Relaxed structures from a DFT study of Ta(NH)Br3 adsorbed on N-terminated ε-TaN(10-11)

They can include metastable forms and reference structures, such as a clean host or a free molecule. Learned potentials proposed many of the starting structures, and made any amorphous part.

A slab (Br3HN49Ta49), relaxed in rev-vdW-DF2 with the first 56 atoms held:
102
Lattice="10.7408 0 0 0 10.4199 0 0 0 27.5" pbc="T T F"
N 3.712 1.023 6
N 9.083 3.628 6
N 3.712 6.233 6
N 9.083 8.838 6
Ta 5.541 0 6.553
Ta 0.17 2.605 6.553
Ta 5.541 5.21 6.553
Ta 0.17 7.815 6.553
Ta 2.224 0 6.961
N 7.594 0.559 6.961
Ta 7.594 2.605 6.961
N 2.224 3.164 6.961
Ta 2.224 5.21 6.961
N 7.594 5.769 6.961
Ta 7.594 7.815 6.961
N 2.224 8.374 6.961
Ta 9.648 0 7.369
Ta 4.277 2.605 7.369
Ta 9.648 5.21 7.369
Ta 4.277 7.815 7.369
N 0.735 1.023 7.922
N 6.106 3.628 7.922
N 0.735 6.233 7.922
N 6.106 8.838 7.922
N 5.292 1.023 8.447
N 10.662 3.628 8.447
N 5.292 6.233 8.447
N 10.662 8.838 8.447
Ta 7.12 0 9
Ta 1.75 2.605 9
Ta 7.12 5.21 9
Ta 1.75 7.815 9
Ta 3.803 0 9.408
N 9.174 0.559 9.408
Ta 9.174 2.605 9.408
N 3.803 3.164 9.408
Ta 3.803 5.21 9.408
N 9.174 5.769 9.408
Ta 9.174 7.815 9.408
N 3.803 8.374 9.408
Ta 0.486 0 9.816
Ta 5.857 2.605 9.816
Ta 0.486 5.21 9.816
Ta 5.857 7.815 9.816
N 2.315 1.023 10.369
N 7.685 3.628 10.369
N 2.315 6.233 10.369
N 7.685 8.838 10.369
N 6.872 1.023 10.894
N 1.501 3.628 10.894
N 6.872 6.233 10.894
N 1.501 8.838 10.894
Ta 8.7 0 11.447
Ta 3.33 2.605 11.447
Ta 8.7 5.21 11.447
Ta 3.33 7.815 11.447
N 5.374 3.155 11.842
N 0.008 5.776 11.85
Ta 5.399 10.4 11.847
N 0.014 0.547 11.85
Ta 0.032 2.588 11.86
Ta 5.379 5.202 11.858
Ta 0.025 7.814 11.86
N 5.39 8.358 11.852
Ta 7.432 2.599 12.264
Ta 2.057 5.206 12.289
Ta 7.448 7.823 12.271
Ta 2.071 10.414 12.264
N 3.912 1.015 12.778
N 9.263 3.62 12.784
N 3.886 6.234 12.808
N 9.275 8.834 12.803
N 8.426 1.009 13.337
N 3.065 8.814 13.325
N 3.07 3.592 13.409
N 8.382 6.211 13.363
Ta 10.352 0.014 13.927
Ta 4.995 2.581 13.897
Ta 10.249 5.209 13.882
Ta 5.002 7.809 13.914
Ta 6.836 5.17 14.25
N 1.661 0.55 14.321
Ta 1.526 2.544 14.283
N 7.003 3.152 14.333
N 1.558 5.818 14.316
Ta 1.539 7.87 14.322
N 7.022 8.41 14.322
Ta 6.879 10.419 14.269
Ta 3.741 0.008 14.579
Ta 9.103 2.628 14.587
Ta 3.649 5.246 14.704
Ta 9.089 7.858 14.656
N 5.387 6.173 15.145
N 0.017 8.853 15.145
N 5.376 0.977 15.156
N 0.037 3.599 15.293
N 9.931 6.244 15.805
Ta 0.901 5.138 16.265
H 9.172 5.875 16.406
Br 3.028 3.393 16.702
Br 2.671 7.05 16.885
Br 0.048 4.809 18.61

A slab (Br3HN49Ta49), relaxed in rev-vdW-DF2 with the first 56 atoms held:
102
Lattice="10.7408 0 0 0 10.4199 0 0 0 27.5" pbc="T T F"
N 3.712 1.023 6
N 9.083 3.628 6
N 3.712 6.233 6
N 9.083 8.838 6
Ta 5.541 0 6.553
Ta 0.17 2.605 6.553
Ta 5.541 5.21 6.553
Ta 0.17 7.815 6.553
Ta 2.224 0 6.961
N 7.594 0.559 6.961
Ta 7.594 2.605 6.961
N 2.224 3.164 6.961
Ta 2.224 5.21 6.961
N 7.594 5.769 6.961
Ta 7.594 7.815 6.961
N 2.224 8.374 6.961
Ta 9.648 0 7.369
Ta 4.277 2.605 7.369
Ta 9.648 5.21 7.369
Ta 4.277 7.815 7.369
N 0.735 1.023 7.922
N 6.106 3.628 7.922
N 0.735 6.233 7.922
N 6.106 8.838 7.922
N 5.292 1.023 8.447
N 10.662 3.628 8.447
N 5.292 6.233 8.447
N 10.662 8.838 8.447
Ta 7.12 0 9
Ta 1.75 2.605 9
Ta 7.12 5.21 9
Ta 1.75 7.815 9
Ta 3.803 0 9.408
N 9.174 0.559 9.408
Ta 9.174 2.605 9.408
N 3.803 3.164 9.408
Ta 3.803 5.21 9.408
N 9.174 5.769 9.408
Ta 9.174 7.815 9.408
N 3.803 8.374 9.408
Ta 0.486 0 9.816
Ta 5.857 2.605 9.816
Ta 0.486 5.21 9.816
Ta 5.857 7.815 9.816
N 2.315 1.023 10.369
N 7.685 3.628 10.369
N 2.315 6.233 10.369
N 7.685 8.838 10.369
N 6.872 1.023 10.894
N 1.501 3.628 10.894
N 6.872 6.233 10.894
N 1.501 8.838 10.894
Ta 8.7 0 11.447
Ta 3.33 2.605 11.447
Ta 8.7 5.21 11.447
Ta 3.33 7.815 11.447
N 5.374 3.155 11.842
N 0.008 5.776 11.85
Ta 5.399 10.4 11.848
N 0.014 0.547 11.85
Ta 0.032 2.589 11.86
Ta 5.379 5.202 11.858
Ta 0.025 7.814 11.861
N 5.39 8.358 11.853
Ta 7.432 2.599 12.264
Ta 2.057 5.206 12.289
Ta 7.448 7.823 12.271
Ta 2.071 10.414 12.264
N 3.912 1.015 12.778
N 9.264 3.621 12.785
N 3.886 6.234 12.809
N 9.275 8.834 12.803
N 8.426 1.009 13.337
N 3.065 8.814 13.325
N 3.071 3.592 13.409
N 8.382 6.211 13.363
Ta 10.352 0.014 13.927
Ta 4.996 2.582 13.897
Ta 10.249 5.209 13.882
Ta 5.002 7.809 13.914
Ta 6.836 5.17 14.249
N 1.661 0.55 14.321
Ta 1.525 2.544 14.283
N 7.003 3.152 14.333
N 1.558 5.818 14.317
Ta 1.539 7.87 14.322
N 7.021 8.409 14.322
Ta 6.879 10.419 14.269
Ta 3.741 0.008 14.579
Ta 9.103 2.628 14.587
Ta 3.649 5.245 14.703
Ta 9.089 7.858 14.656
N 5.387 6.173 15.145
N 0.017 8.853 15.145
N 5.376 0.977 15.157
N 0.036 3.599 15.294
N 9.93 6.245 15.804
Ta 0.9 5.139 16.266
H 9.168 5.876 16.402
Br 3.024 3.394 16.703
Br 2.669 7.052 16.886
Br 0.047 4.814 18.611

A slab (Br3HN49Ta49), relaxed in rev-vdW-DF2 with the first 56 atoms held:
102
Lattice="10.7408 0 0 0 10.4199 0 0 0 27.5" pbc="T T F"
N 3.712 1.023 6
N 9.083 3.628 6
N 3.712 6.233 6
N 9.083 8.838 6
Ta 5.541 0 6.553
Ta 0.17 2.605 6.553
Ta 5.541 5.21 6.553
Ta 0.17 7.815 6.553
Ta 2.224 0 6.961
N 7.594 0.559 6.961
Ta 7.594 2.605 6.961
N 2.224 3.164 6.961
Ta 2.224 5.21 6.961
N 7.594 5.769 6.961
Ta 7.594 7.815 6.961
N 2.224 8.374 6.961
Ta 9.648 0 7.369
Ta 4.277 2.605 7.369
Ta 9.648 5.21 7.369
Ta 4.277 7.815 7.369
N 0.735 1.023 7.922
N 6.106 3.628 7.922
N 0.735 6.233 7.922
N 6.106 8.838 7.922
N 5.292 1.023 8.447
N 10.662 3.628 8.447
N 5.292 6.233 8.447
N 10.662 8.838 8.447
Ta 7.12 0 9
Ta 1.75 2.605 9
Ta 7.12 5.21 9
Ta 1.75 7.815 9
Ta 3.803 0 9.408
N 9.174 0.559 9.408
Ta 9.174 2.605 9.408
N 3.803 3.164 9.408
Ta 3.803 5.21 9.408
N 9.174 5.769 9.408
Ta 9.174 7.815 9.408
N 3.803 8.374 9.408
Ta 0.486 0 9.816
Ta 5.857 2.605 9.816
Ta 0.486 5.21 9.816
Ta 5.857 7.815 9.816
N 2.315 1.023 10.369
N 7.685 3.628 10.369
N 2.315 6.233 10.369
N 7.685 8.838 10.369
N 6.872 1.023 10.894
N 1.501 3.628 10.894
N 6.872 6.233 10.894
N 1.501 8.838 10.894
Ta 8.7 0 11.447
Ta 3.33 2.605 11.447
Ta 8.7 5.21 11.447
Ta 3.33 7.815 11.447
Ta 5.394 5.189 11.848
N 0.019 5.767 11.848
N 5.378 8.371 11.84
N 0.012 0.557 11.854
Ta 0.026 2.596 11.862
N 5.385 3.147 11.859
Ta 0.029 7.807 11.857
Ta 5.375 10.414 11.857
Ta 2.09 5.207 12.243
Ta 7.446 2.612 12.272
Ta 7.431 7.808 12.257
Ta 2.064 10.406 12.298
N 3.882 1.02 12.826
N 9.273 3.624 12.803
N 3.918 6.227 12.787
N 9.264 8.823 12.786
N 8.417 6.213 13.332
N 8.397 1.002 13.361
N 3.079 3.625 13.356
N 3.051 8.801 13.378
Ta 5 2.598 13.935
Ta 10.349 5.227 13.912
Ta 4.995 7.816 13.903
Ta 10.264 10.398 13.89
N 1.623 5.75 14.202
Ta 6.847 10.382 14.241
Ta 1.52 2.654 14.26
N 7.014 3.199 14.328
Ta 6.85 5.216 14.261
N 7.005 8.363 14.323
N 1.562 0.613 14.388
Ta 1.571 7.77 14.363
Ta 9.091 2.639 14.649
Ta 9.077 7.827 14.585
Ta 3.651 5.304 14.676
Ta 3.688 10.41 14.722
N 5.415 0.966 15.125
N 0.038 3.632 15.117
N 5.383 6.206 15.139
N -0.001 8.777 15.31
N 9.994 1.021 15.801
Ta 0.88 10.222 16.315
H 9.251 0.692 16.445
Br 2.615 6.644 16.788
Br 3.236 0.296 17.322
Br 10.726 9.74 18.592

A slab (Br3HN49Ta49), relaxed in rev-vdW-DF2 with the first 56 atoms held:
102
Lattice="10.7408 0 0 0 10.4199 0 0 0 27.5" pbc="T T F"
N 3.712 1.023 6
N 9.083 3.628 6
N 3.712 6.233 6
N 9.083 8.838 6
Ta 5.541 0 6.553
Ta 0.17 2.605 6.553
Ta 5.541 5.21 6.553
Ta 0.17 7.815 6.553
Ta 2.224 0 6.961
N 7.594 0.559 6.961
Ta 7.594 2.605 6.961
N 2.224 3.164 6.961
Ta 2.224 5.21 6.961
N 7.594 5.769 6.961
Ta 7.594 7.815 6.961
N 2.224 8.374 6.961
Ta 9.648 0 7.369
Ta 4.277 2.605 7.369
Ta 9.648 5.21 7.369
Ta 4.277 7.815 7.369
N 0.735 1.023 7.922
N 6.106 3.628 7.922
N 0.735 6.233 7.922
N 6.106 8.838 7.922
N 5.292 1.023 8.447
N 10.662 3.628 8.447
N 5.292 6.233 8.447
N 10.662 8.838 8.447
Ta 7.12 0 9
Ta 1.75 2.605 9
Ta 7.12 5.21 9
Ta 1.75 7.815 9
Ta 3.803 0 9.408
N 9.174 0.559 9.408
Ta 9.174 2.605 9.408
N 3.803 3.164 9.408
Ta 3.803 5.21 9.408
N 9.174 5.769 9.408
Ta 9.174 7.815 9.408
N 3.803 8.374 9.408
Ta 0.486 0 9.816
Ta 5.857 2.605 9.816
Ta 0.486 5.21 9.816
Ta 5.857 7.815 9.816
N 2.315 1.023 10.369
N 7.685 3.628 10.369
N 2.315 6.233 10.369
N 7.685 8.838 10.369
N 6.872 1.023 10.894
N 1.501 3.628 10.894
N 6.872 6.233 10.894
N 1.501 8.838 10.894
Ta 8.7 0 11.447
Ta 3.33 2.605 11.447
Ta 8.7 5.21 11.447
Ta 3.33 7.815 11.447
Ta 0.018 2.594 11.846
N 0.01 5.772 11.843
N 5.399 8.39 11.813
Ta 5.379 0.004 11.855
N 0.017 0.553 11.862
N 5.38 3.158 11.868
Ta 5.393 5.199 11.871
Ta 0.014 7.817 11.852
Ta 2.071 0.006 12.275
Ta 7.429 2.604 12.271
Ta 2.067 5.21 12.264
Ta 7.455 7.806 12.26
N 3.881 1.026 12.816
N 9.267 3.62 12.782
N 3.903 6.23 12.802
N 9.279 8.851 12.794
N 8.404 1 13.331
N 3.064 8.803 13.308
N 3.038 3.598 13.363
N 8.421 6.174 13.38
Ta 4.994 7.816 13.849
Ta 10.35 0.003 13.949
Ta 4.974 2.582 13.947
Ta 10.347 5.209 13.89
N 1.605 0.615 14.289
Ta 1.477 2.607 14.262
N 6.996 3.201 14.332
N 1.595 5.808 14.266
N 7 8.416 14.253
Ta 6.857 10.412 14.269
Ta 6.839 5.213 14.358
Ta 1.57 7.82 14.372
Ta 9.092 2.623 14.584
Ta 3.648 5.25 14.647
Ta 9.105 7.833 14.644
Ta 3.689 10.304 14.669
N 5.347 0.932 15.158
N 10.722 3.601 15.152
N 10.724 8.791 15.188
N 5.315 6.295 15.293
N 2.734 8.951 16.065
Ta 4.169 7.597 16.491
Br 8.344 6.183 16.583
H 2.071 9.294 16.778
Br 2.907 5.482 17.255
Br 5.831 8.726 17.891

A slab (Br3HN49Ta49), relaxed in rev-vdW-DF2 with the first 56 atoms held:
102
Lattice="10.7408 0 0 0 10.4199 0 0 0 27.5" pbc="T T F"
N 3.712 1.023 6
N 9.083 3.628 6
N 3.712 6.233 6
N 9.083 8.838 6
Ta 5.541 0 6.553
Ta 0.17 2.605 6.553
Ta 5.541 5.21 6.553
Ta 0.17 7.815 6.553
Ta 2.224 0 6.961
N 7.594 0.559 6.961
Ta 7.594 2.605 6.961
N 2.224 3.164 6.961
Ta 2.224 5.21 6.961
N 7.594 5.769 6.961
Ta 7.594 7.815 6.961
N 2.224 8.374 6.961
Ta 9.648 0 7.369
Ta 4.277 2.605 7.369
Ta 9.648 5.21 7.369
Ta 4.277 7.815 7.369
N 0.735 1.023 7.922
N 6.106 3.628 7.922
N 0.735 6.233 7.922
N 6.106 8.838 7.922
N 5.292 1.023 8.447
N 10.662 3.628 8.447
N 5.292 6.233 8.447
N 10.662 8.838 8.447
Ta 7.12 0 9
Ta 1.75 2.605 9
Ta 7.12 5.21 9
Ta 1.75 7.815 9
Ta 3.803 0 9.408
N 9.174 0.559 9.408
Ta 9.174 2.605 9.408
N 3.803 3.164 9.408
Ta 3.803 5.21 9.408
N 9.174 5.769 9.408
Ta 9.174 7.815 9.408
N 3.803 8.374 9.408
Ta 0.486 0 9.816
Ta 5.857 2.605 9.816
Ta 0.486 5.21 9.816
Ta 5.857 7.815 9.816
N 2.315 1.023 10.369
N 7.685 3.628 10.369
N 2.315 6.233 10.369
N 7.685 8.838 10.369
N 6.872 1.023 10.894
N 1.501 3.628 10.894
N 6.872 6.233 10.894
N 1.501 8.838 10.894
Ta 8.7 0 11.447
Ta 3.33 2.605 11.447
Ta 8.7 5.21 11.447
Ta 3.33 7.815 11.447
N 5.379 3.159 11.844
Ta 0.02 7.807 11.848
N 5.372 8.372 11.848
N 0.018 0.547 11.857
Ta 0.025 2.588 11.852
Ta 5.389 5.201 11.856
N 0.014 5.767 11.859
Ta 5.391 10.406 11.856
Ta 7.444 2.608 12.254
Ta 2.071 5.208 12.26
Ta 7.426 7.81 12.264
Ta 2.068 10.413 12.283
N 3.898 1.014 12.789
N 9.28 3.625 12.785
N 3.911 6.246 12.798
N 9.27 8.833 12.79
N 8.431 1.015 13.318
N 8.41 6.205 13.337
N 3.027 3.57 13.36
N 3.022 8.796 13.417
Ta 10.353 0.007 13.932
Ta 4.989 2.587 13.905
Ta 10.334 5.231 13.929
Ta 4.979 7.835 13.926
Ta 6.91 0.016 14.242
N 1.632 0.591 14.332
Ta 1.483 2.601 14.276
N 7.009 3.184 14.302
Ta 6.881 5.184 14.26
N 1.6 5.784 14.27
N 6.991 8.411 14.316
Ta 1.494 7.774 14.382
Ta 3.695 0.042 14.646
Ta 9.095 2.654 14.595
Ta 3.683 5.221 14.626
Ta 9.07 7.865 14.6
N 5.421 0.996 15.122
N 10.731 3.597 15.16
N 10.664 8.82 15.159
N 5.446 6.187 15.267
N 4.497 8.886 15.86
H 5.29 9.316 16.367
Ta 4.228 7.025 16.66
Br 3.3 4.537 17.183
Br 1.833 7.788 17.212
Br 5.971 6.995 18.433
